Relaxed surfaces of LuWC2 (Fd-3m)

Miller indices refer to the conventional cell with roughly a = 9.2 Å. A slab's termination, or an adsorbate's site, needn't be the most stable one. Unless it was free, the lattice is the bulk crystal's, which may come from another functional.

A (100) slab (16 C, 8 Lu and 8 W atoms), relaxed in r2SCAN:
32
Lattice="6.4465 0 0 0 6.4465 0 0 0 22.2448" pbc="T T F"
C 0.183 0 7.635
C 3.04 0 7.635
Lu 4.835 1.616 7.612
Lu 4.835 4.831 7.612
C 0.148 3.223 7.741
C 3.075 3.223 7.741
W 1.612 1.613 7.945
W 1.612 4.833 7.945
C 1.612 1.709 9.884
C 1.612 4.737 9.884
Lu 3.278 0 10.033
Lu 6.392 0 10.033
C 4.835 1.724 9.991
W 3.343 3.223 10.019
W 6.327 3.223 10.019
C 4.835 4.723 9.991
Lu 1.612 1.666 12.212
W 4.835 1.731 12.225
W 4.835 4.716 12.225
Lu 1.612 4.78 12.212
C 3.335 3.223 12.254
C 6.334 3.223 12.254
C 3.321 0 12.36
C 6.349 0 12.36
W 3.225 0 14.3
W 6.445 0 14.3
C 4.835 1.463 14.504
C 4.835 4.983 14.504
C 1.612 1.429 14.61
Lu 3.227 3.223 14.633
Lu 6.442 3.223 14.633
C 1.612 5.018 14.61

A (100) slab with H added as an adsorbate (16 C, 1 H, 8 Lu and 8 W atoms), relaxed in r2SCAN with the first 16 atoms held:
33
Lattice="6.4465 0 0 0 6.4465 0 0 0 22.2448" pbc="T T F"
C 0.183 0 6.385
C 3.04 0 6.385
Lu 4.835 1.616 6.362
Lu 4.835 4.831 6.362
C 0.148 3.223 6.491
C 3.075 3.223 6.491
W 1.612 1.613 6.695
W 1.612 4.833 6.695
C 1.612 1.709 8.634
C 1.612 4.737 8.634
C 4.835 1.724 8.741
C 4.835 4.723 8.741
Lu 3.278 0 8.783
Lu 6.392 0 8.783
W 3.343 3.223 8.769
W 6.327 3.223 8.769
Lu 1.611 1.674 10.95
W 4.835 1.772 10.943
W 4.835 4.667 10.934
C 3.3 3.233 10.993
C 6.369 3.233 10.993
Lu 1.611 4.792 10.992
C 3.339 0.003 11.094
C 6.331 0.003 11.094
W 3.32 0.06 13.011
W 6.352 0.063 13.011
C 4.834 1.486 13.268
Lu 3.238 3.228 13.346
Lu 6.43 3.23 13.346
C 4.834 5.003 13.268
C 1.61 1.384 13.367
C 1.612 5.001 13.438
H 1.611 4.825 14.547
